Relaxed crystal structures

Sc2(CN2)3 (R-3c), relaxed in r2SCANh:
{"group": "R-3c", "cell": {"a": 5.959, "c": 28.881}, "sites": [["Sc", "12c", 0, 0, 0.1649], ["C", "18e", 0.3021, 0, 0.25], ["N", "36f", 0.0014, 0.4028, 0.957]]}
